Relaxed surfaces of K2Na2Bi2Si2C2O13 (C2)

Miller indices refer to the conventional cell with roughly a = 9.1 Å, b = 5.3 Å, c = 13.3 Å, beta = 102.6°. A slab's termination, or an adsorbate's site, needn't be the most stable one. Unless it was free, the lattice is the bulk crystal's, which may come from another functional.

A (001) slab (2 Bi, 2 C, 2 K, 2 Na, 13 O and 2 Si atoms), relaxed in r2SCAN+rVV10:
23
Lattice="5.2617 0 0 2.5963 4.5765 0 0 0 26.896" pbc="T T F"
K 5.28 3.082 7.973
O 1.543 0.893 8.506
O 3.76 0.911 8.638
C 2.635 1.568 8.595
O 2.644 2.839 8.559
Bi 5.247 0.223 10.292
O 5.661 2.312 10.84
O 3.631 0.131 11.857
Si 5.281 3.385 11.988
O 3.726 3.817 12.084
Na 2.654 1.869 13.021
O 5.63 2.613 13.448
Na 5.15 0.259 13.875
O 2.926 0.287 14.812
Si 5.131 3.297 14.908
O 3.514 3.127 15.039
O 5.877 2.438 16.056
Bi 2.637 1.767 16.604
C 0.159 0.126 18.301
O 4.311 0.745 18.337
O 2.772 3.4 18.258
O 1.285 0.743 18.39
K 5.396 3.149 18.923

A (001) slab (4 Bi, 4 C, 4 K, 4 Na, 26 O and 4 Si atoms), relaxed in r2SCAN+rVV10 with the first 26 atoms held:
46
Lattice="5.2617 0 0 2.5963 4.5765 0 0 0 39.7282" pbc="T T F"
Na 2.643 1.882 13.022
O 5.624 2.625 13.448
Na 5.144 0.275 13.874
O 2.929 0.291 14.822
Si 5.125 3.301 14.911
O 3.504 3.141 15.034
O 5.865 2.418 16.044
Bi 2.626 1.775 16.598
C 0.149 0.11 18.326
O 2.75 3.381 18.313
O 1.285 0.717 18.378
O 4.308 0.741 18.354
K 5.392 3.132 19.116
K 2.779 1.61 20.612
O 6.906 3.991 21.35
C 0.137 0.102 21.402
O 5.394 1.374 21.374
O 3.866 4.031 21.415
Bi 5.324 3.347 23.131
O 3.166 0.847 23.684
O 3.703 3.256 24.694
Si 2.764 1.926 24.818
O 6.466 2.351 24.906
Na 5.387 0.416 25.855
O 3.106 1.159 26.28
Na 5.223 3.385 26.706
K 5.269 3.097 7.974
O 1.533 0.909 8.506
O 3.749 0.927 8.642
C 2.624 1.584 8.595
O 2.633 2.855 8.557
Bi 5.238 0.237 10.293
O 5.655 2.326 10.84
O 3.625 0.145 11.861
Si 5.275 3.398 11.99
O 3.72 3.832 12.084
O 2.995 3.41 27.644
Si 2.605 1.844 27.738
O 0.988 1.673 27.868
O 3.351 0.984 28.888
Bi 5.373 0.315 29.435
O 5.508 1.951 31.086
C 5.492 3.254 31.133
O 4.382 3.873 31.171
O 6.617 3.87 31.223
K 2.87 1.7 31.754
